Relaxed structures: Ama2 Sr2GeSe4(100) on Pnma MoO3(100)

2 cells of Sr2GeSe4(100) on 6 of MoO3(100), with [001] along [001]; the film is strained by +4.9% and +4.8% in the plane and −4.1% along its normal. The learned potential PET-MAD placed the film on the substrate, for up to three pairs of terminations. DFT then relaxed up to 6 Å on each side of the interface, with the rest of the substrate held and the rest of the film rigid, and the same atoms of each slab alone.

The strained slab of Ama2 Sr2GeSe4(100) alone (8 Ge, 32 Se and 16 Sr atoms), relaxed in r2SCAN+rVV10:
56
Lattice="0 7.8029 0 -11.0606 0 0 0 0 32" pbc="T T F"
Sr -9.56 4.802 6.635
Se -1.417 5.776 6.744
Se -7.33 2.627 6.93
Se -5.299 7.379 8.245
Se -3.298 2.687 8.413
Ge -7.25 0.863 8.538
Ge -1.633 4.357 8.61
Se -9.101 7.093 8.558
Sr -0.985 0.406 8.737
Se -10.636 3.147 8.758
Sr -5.803 4.407 9.03
Se -1.883 5.765 10.521
Se -7.177 1.992 10.61
Sr -4.297 0.855 10.954
Sr -9.799 4.982 11.056
Se -1.282 1.999 11.636
Se -6.813 5.9 11.636
Sr -7.807 0.502 13.536
Ge -1.297 0.607 13.532
Se -5.106 2.843 13.534
Se -8.928 3.355 13.532
Sr -2.277 4.404 13.536
Ge -6.827 4.508 13.532
Se -10.636 6.744 13.534
Se -3.398 7.256 13.532
Se -1.282 1.996 15.432
Se -6.812 5.898 15.432
Sr -4.326 1.005 16.003
Sr -9.857 4.906 16.003
Se -7.375 1.997 16.578
Se -1.845 5.898 16.578
Sr -0.829 0.494 18.471
Ge -7.338 0.595 18.472
Se -3.526 2.838 18.467
Se -10.769 3.34 18.472
Sr -6.359 4.396 18.471
Ge -1.807 4.497 18.472
Se -9.056 6.74 18.467
Se -5.239 7.242 18.472
Se -7.375 1.997 20.365
Se -1.845 5.899 20.365
Sr -4.38 1.098 20.936
Sr -9.868 4.752 21.044
Se -7.004 5.886 21.4
Se -1.229 1.861 21.485
Sr -8.391 0.506 22.961
Se -3.53 7.055 23.22
Sr -2.134 4.311 23.251
Ge -1.474 0.457 23.393
Se -5.074 3.206 23.459
Ge -6.926 4.762 23.473
Se -10.883 6.591 23.59
Se -8.873 3.47 23.752
Se -6.872 6.53 25.074
Sr -4.64 0.884 25.335
Se -1.713 1.876 25.258
